Relaxed structures: Cmc21 MoP2(010) on P63/mmc Ru(10-10)

5 cells of MoP2(010) on 7 of Ru(10-10), with [001] along [1-21-3]; the film is strained by +1.2% and +1.2% in the plane and −0.4% along its normal. The learned potential PET-MAD placed the film on the substrate, for up to three pairs of terminations. DFT then relaxed up to 6 Å on each side of the interface, with the rest of the substrate held and the rest of the film rigid, and the same atoms of each slab alone.

The interface (30 Mo, 60 P and 70 Ru atoms), relaxed in r2SCAN+rVV10:
160
Lattice="2.6992 4.2669 0 -13.4958 8.5338 0 0 0 40.32" pbc="T T F"
Ru -2.698 3.196 6.728
Ru 0.001 3.196 6.728
Ru -10.796 7.463 6.728
Ru -8.096 7.463 6.728
Ru -5.397 7.463 6.728
Ru -2.698 7.463 6.728
Ru -10.796 11.73 6.728
Ru -1.348 1.063 7.39
Ru -6.746 5.33 7.39
Ru -4.047 5.33 7.39
Ru -1.348 5.33 7.39
Ru -12.144 9.597 7.39
Ru -9.445 9.597 7.39
Ru -6.746 9.597 7.39
Ru -4.05 3.199 8.914
Ru -1.35 3.199 8.914
Ru 1.349 3.199 8.914
Ru -9.448 7.466 8.914
Ru -6.749 7.466 8.914
Ru -4.05 7.466 8.914
Ru -9.448 11.732 8.914
Ru 0 1.065 9.683
Ru -8.098 5.332 9.683
Ru -5.399 5.332 9.683
Ru -2.699 5.332 9.683
Ru 0 5.332 9.683
Ru -10.797 9.598 9.683
Ru -8.098 9.598 9.683
Ru -2.7 3.2 11.268
Ru -0.001 3.2 11.268
Ru -10.797 7.466 11.268
Ru -8.098 7.466 11.268
Ru -5.399 7.466 11.268
Ru -2.7 7.466 11.268
Ru -10.797 11.733 11.268
Ru -1.351 1.066 12.03
Ru -6.747 5.335 12.05
Ru -4.046 5.334 12.042
Ru -1.356 5.332 12.033
Ru -12.136 9.605 12.039
Ru -9.451 9.603 12.029
Ru -6.747 9.609 12.054
Ru -4.043 3.19 13.585
Ru -1.347 3.197 13.601
Ru 1.342 3.201 13.598
Ru -9.422 7.486 13.609
Ru -6.735 7.475 13.621
Ru -4.071 7.47 13.62
Ru -9.451 11.746 13.574
Ru -0.007 1.062 14.349
Ru -8.102 9.632 14.342
Ru -5.387 5.319 14.375
Ru -2.702 5.318 14.407
Ru -0.009 5.317 14.355
Ru -8.094 5.357 14.373
Ru -10.784 9.603 14.395
Ru -2.748 3.177 15.848
Ru -10.861 7.502 15.816
Ru 0.03 3.181 15.874
Ru -2.663 7.423 15.876
Ru -5.444 7.456 15.891
Ru -8.034 7.556 15.913
Ru -10.771 11.724 15.912
Ru -1.319 1.094 16.645
Ru -6.698 5.246 16.698
Ru -1.35 5.183 16.739
Ru -12.136 9.707 16.671
Ru -6.73 9.788 16.65
Ru -4.067 5.398 16.812
Ru -9.436 9.528 16.973
P -2.784 2.268 17.978
P -10.878 7.009 17.996
P -5.314 3.638 18.06
P -10.843 12.661 18.073
P -5.493 9.329 18.395
Mo -0.625 2.186 19.253
P -0.966 4.672 19.321
Mo -8.806 7.272 19.272
Mo -11.435 8.985 19.306
Mo -3.337 4.026 19.412
Mo -6.034 5.599 19.388
P -3.674 6.43 19.385
P -9.127 9.728 19.422
P 1.679 2.859 19.514
P -6.449 7.933 19.62
P 0.361 0.826 21.037
P -2.271 2.542 21.06
P -5.015 4.235 21.136
P -7.755 5.948 21.098
P -10.415 7.609 21.073
Mo 0.703 4.34 21.25
Mo -1.967 6.071 21.251
Mo -4.682 7.738 21.324
Mo -7.426 9.427 21.289
Mo -10.092 11.13 21.281
P 1.236 2.197 22.485
P -1.436 3.925 22.479
P -4.119 5.626 22.506
P -6.86 7.315 22.523
P -9.569 9.003 22.489
P 1.237 5.157 23.602
P -1.462 6.864 23.602
P -4.161 8.571 23.602
P -6.86 10.278 23.602
P -9.559 11.985 23.602
Mo 0.697 1.337 24.785
Mo -2.002 3.044 24.785
Mo -4.701 4.751 24.785
Mo -7.4 6.457 24.785
Mo -10.099 8.164 24.785
P 0.369 3.813 25.06
P -2.33 5.52 25.06
P -5.029 7.227 25.06
P -7.728 8.934 25.06
P -10.427 10.64 25.06
P -0.982 1.678 26.592
P -3.681 3.385 26.592
P -6.38 5.091 26.592
P -9.079 6.798 26.592
P -11.779 8.505 26.592
Mo 2.046 3.468 26.869
Mo -0.653 5.175 26.869
Mo -3.352 6.882 26.869
Mo -6.051 8.588 26.869
Mo -8.75 10.295 26.869
P -0.115 3.023 28.051
P -2.814 4.73 28.051
P -5.513 6.436 28.051
P -8.212 8.143 28.051
P -10.911 9.85 28.051
P 2.592 4.327 29.162
P -0.107 6.034 29.162
P -2.807 7.74 29.162
P -5.506 9.447 29.162
P -8.205 11.154 29.162
Mo -0.652 2.182 30.35
Mo -3.351 3.888 30.35
Mo -6.05 5.595 30.35
Mo -8.749 7.302 30.35
Mo -11.449 9.009 30.35
P 1.725 2.95 30.58
P -0.975 4.657 30.58
P -3.674 6.364 30.58
P -6.373 8.071 30.58
P -9.072 9.777 30.58
P 0.377 0.819 32.246
P -2.322 2.526 32.246
P -5.021 4.233 32.246
P -7.721 5.94 32.246
P -10.42 7.646 32.246
Mo 0.689 4.303 32.294
Mo -2.01 6.01 32.294
Mo -4.71 7.716 32.294
Mo -7.409 9.423 32.294
Mo -10.108 11.13 32.294
P 1.294 2.276 33.612
P -1.405 3.983 33.612
P -4.104 5.689 33.612
P -6.803 7.396 33.612
P -9.502 9.103 33.612

The strained slab of Cmc21 MoP2(010) alone (30 Mo and 60 P atoms), relaxed in r2SCAN+rVV10:
90
Lattice="2.6992 4.2669 0 -13.4958 8.5338 0 0 0 28.8" pbc="T T F"
P -0.023 0.233 6.638
P -2.722 1.94 6.638
P -5.421 3.646 6.638
P -8.12 5.353 6.638
P -10.819 7.06 6.638
Mo -0.624 2.27 7.876
Mo -3.323 3.977 7.876
Mo -6.022 5.683 7.876
Mo -8.721 7.39 7.876
Mo -11.42 9.097 7.876
P 1.769 3.066 8.034
P -0.93 4.773 8.034
P -3.629 6.479 8.034
P -6.329 8.186 8.034
P -9.028 9.893 8.034
P 0.422 0.936 9.644
P -2.277 2.642 9.644
P -4.976 4.349 9.644
P -7.676 6.056 9.644
P -10.375 7.763 9.644
Mo 0.743 4.429 9.855
Mo -1.956 6.136 9.855
Mo -4.655 7.843 9.855
Mo -7.355 9.55 9.855
Mo -10.054 11.256 9.855
P 1.283 2.297 11.07
P -1.416 4.004 11.07
P -4.115 5.711 11.07
P -6.814 7.417 11.07
P -9.513 9.124 11.07
P -1.421 0.995 12.174
P -4.12 2.702 12.174
P -6.819 4.409 12.174
P -9.519 6.115 12.174
P -12.218 7.822 12.174
Mo 0.738 1.442 13.358
Mo -1.961 3.148 13.358
Mo -4.66 4.855 13.358
Mo -7.36 6.562 13.358
Mo -10.059 8.269 13.358
P 0.41 3.918 13.633
P -2.289 5.625 13.633
P -4.989 7.331 13.633
P -7.688 9.038 13.633
P -10.387 10.745 13.633
P -0.941 1.782 15.165
P -3.64 3.489 15.165
P -6.339 5.196 15.165
P -9.039 6.903 15.165
P -11.738 8.609 15.165
Mo 2.087 3.573 15.442
Mo -0.612 5.279 15.442
Mo -3.312 6.986 15.442
Mo -6.011 8.693 15.442
Mo -8.71 10.4 15.442
P -0.074 3.127 16.623
P -2.773 4.834 16.623
P -5.472 6.541 16.623
P -8.171 8.248 16.623
P -10.871 9.955 16.623
P -0.067 0.164 17.735
P -2.766 1.871 17.735
P -5.465 3.578 17.735
P -8.164 5.285 17.735
P -10.863 6.991 17.735
Mo -0.611 2.286 18.923
Mo -3.311 3.993 18.923
Mo -6.01 5.7 18.923
Mo -8.709 7.407 18.923
Mo -11.408 9.113 18.923
P 1.765 3.055 19.153
P -0.934 4.761 19.153
P -3.633 6.468 19.153
P -6.332 8.175 19.153
P -9.031 9.882 19.153
P 0.417 0.924 20.819
P -2.282 2.631 20.819
P -4.981 4.337 20.819
P -7.68 6.044 20.819
P -10.379 7.751 20.819
Mo 0.729 4.407 20.867
Mo -1.97 6.114 20.867
Mo -4.669 7.821 20.867
Mo -7.368 9.528 20.867
Mo -10.067 11.234 20.867
P 1.335 2.381 22.185
P -1.364 4.087 22.185
P -4.064 5.794 22.185
P -6.763 7.501 22.185
P -9.462 9.208 22.185
